Relaxed structures: PtTeS on BiOI

In the stack, the two sheets are strained by up to about 3% to share a cell.

The stack (Bi24I24O24Pt15S15Te15), relaxed in r2SCAN+rVV10:
117
Lattice="11.2704 0 0 -5.6352 16.5897 0 0 0 26.2955" pbc="T T F"
I 4.226 1.382 6.969
I 9.862 1.382 6.969
I 1.409 4.148 6.969
I 7.044 4.148 6.969
I -1.409 6.914 6.97
I 4.226 6.913 6.97
I 1.409 9.677 6.97
I 7.044 9.678 6.97
I -1.409 12.441 6.97
I 4.226 12.441 6.97
I -4.226 15.206 6.97
I 1.408 15.206 6.969
Bi 1.409 1.383 8.845
Bi 7.044 1.383 8.845
Bi -1.409 4.145 8.844
Bi 4.226 4.147 8.846
Bi 1.409 6.911 8.845
Bi 7.044 6.91 8.844
Bi -1.409 9.675 8.844
Bi 4.226 9.678 8.844
Bi -4.227 12.443 8.844
Bi 1.409 12.444 8.844
Bi -1.409 15.208 8.846
Bi 4.226 15.21 8.844
O 2.817 0 10.076
O 5.637 0 10.076
O 8.453 -0.002 10.077
O -0.002 2.766 10.077
O 2.816 2.764 10.075
O 5.637 2.764 10.076
O 8.453 2.766 10.077
O -0.002 5.53 10.078
O 2.817 5.531 10.078
O 5.636 5.531 10.078
O 8.454 5.531 10.078
O -2.818 8.296 10.08
O 0 8.296 10.08
O 2.817 8.295 10.08
O 5.635 8.295 10.08
O -2.817 11.06 10.081
O 0 11.06 10.081
O 2.817 11.059 10.081
O 5.635 11.059 10.08
O -2.818 13.824 10.078
O 0.001 13.823 10.079
O 2.819 13.824 10.079
O 5.634 13.824 10.079
O 5.634 16.588 10.077
Bi 4.227 1.382 11.316
Bi 9.861 1.382 11.323
Bi 1.405 4.148 11.318
Bi 7.047 4.147 11.32
Bi -1.409 6.91 11.322
Bi 4.227 6.915 11.318
Bi 1.408 9.678 11.32
Bi 7.044 9.677 11.32
Bi -1.409 12.439 11.319
Bi 4.226 12.444 11.322
Bi -4.229 15.206 11.319
Bi 1.411 15.207 11.32
I 1.393 1.385 13.167
I 7.059 1.384 13.178
I 4.23 4.134 13.159
I 9.858 4.145 13.193
I 1.4 6.9 13.186
I 7.052 6.905 13.191
I -1.409 9.686 13.197
I 4.227 9.665 13.196
I 1.415 12.447 13.195
I 7.038 12.453 13.19
I -1.405 15.224 13.164
I 4.223 15.209 13.197
S 9.704 1.289 16.648
S 2.203 1.285 16.678
S 5.931 1.285 16.67
S 0.315 4.605 16.657
S 4.063 4.615 16.684
S 7.817 4.604 16.652
S -1.571 7.918 16.653
S 2.192 7.934 16.665
S 5.94 7.931 16.661
S -3.439 11.234 16.66
S 0.305 11.238 16.658
S 4.068 11.253 16.657
S -1.569 14.546 16.68
S 2.184 14.562 16.652
S 5.957 14.558 16.656
Pt 0.311 0.172 17.849
Pt 7.823 0.172 17.846
Pt 9.701 3.49 17.843
Pt 0.31 6.808 17.848
Pt 7.823 6.808 17.846
Pt 5.945 10.129 17.85
Pt 4.068 13.447 17.847
Pt 4.068 0.169 17.868
Pt 2.188 3.491 17.863
Pt 5.944 3.491 17.858
Pt 4.066 6.814 17.862
Pt -1.567 10.124 17.852
Pt 2.189 10.131 17.851
Pt -3.446 13.44 17.858
Pt 0.313 13.442 17.855
Te 0.303 2.365 19.269
Te 4.068 2.368 19.278
Te 7.827 2.366 19.267
Te -1.569 5.684 19.264
Te 2.184 5.689 19.274
Te 5.948 5.688 19.273
Te 0.314 9.002 19.269
Te 4.067 9.013 19.272
Te 7.821 9.001 19.268
Te -1.565 12.316 19.273
Te 2.195 12.325 19.271
Te 5.94 12.322 19.272
Te -3.454 15.635 19.276
Te 0.319 15.635 19.275
Te 4.066 15.642 19.266
